Relaxed crystal structures

Y5Ge3 (P63/mcm), relaxed in r2SCAN:
{"group": "P6_3/mcm", "cell": {"a": 8.497, "c": 6.441}, "sites": [["Y", "4d", "1/3", "2/3", 0], ["Y", "6g", 0.2429, 0, 0.25], ["Ge", "6g", 0.607, 0, 0.25]]}

La4Cu (I4/m), relaxed in r2SCAN:
{"group": "I4/m", "cell": {"a": 9.294, "c": 3.786}, "sites": [["La", "8h", 0.2424, 0.4257, 0], ["Cu", "2a", 0, 0, 0]]}

La4Cu (I4/m), relaxed in PBEsol:
{"group": "I4/m", "cell": {"a": 8.967, "c": 3.682}, "sites": [["La", "8h", 0.2346, 0.4239, 0], ["Cu", "2a", 0, 0, 0]]}

La4Cu (C2/m), relaxed in r2SCAN:
{"group": "C2/m", "cell": {"a": 12.637, "b": 3.884, "c": 13.504, "beta": 98.97}, "sites": [["La", "2a", 0, 0, 0], ["La", "4i", 0.2955, 0, 0.1221], ["La", "4i", 0.0171, 0, 0.2797], ["La", "4i", 0.7639, 0, 0.3744], ["La", "2d", 0, 0.5, 0.5], ["Cu", "4i", 0.6135, 0, 0.1471]]}

La (Fm-3m), relaxed in r2SCAN:
{"group": "Fm-3m", "cell": {"a": 5.286}, "sites": [["La", "4a", 0, 0, 0]]}

Ni4Si (I4/m), relaxed in r2SCAN:
{"group": "I4/m", "cell": {"a": 5.425, "c": 3.542}, "sites": [["Ni", "8h", 0.1995, 0.3971, 0], ["Si", "2a", 0, 0, 0]]}

LiMg6 (R-3), relaxed in r2SCAN:
{"group": "R-3", "cell": {"a": 13.163, "c": 3.066}, "sites": [["Li", "3a", 0, 0, 0], ["Mg", "18f", 0.0432, 0.2331, 0.6996]]}

LiMg6 (P63/m), relaxed in r2SCAN:
{"group": "P6_3/m", "cell": {"a": 8.352, "c": 5.115}, "sites": [["Li", "2c", "1/3", "2/3", 0.25], ["Mg", "6h", 0.759, 0.8098, 0.25], ["Mg", "6h", 0.9033, 0.5214, 0.25]]}
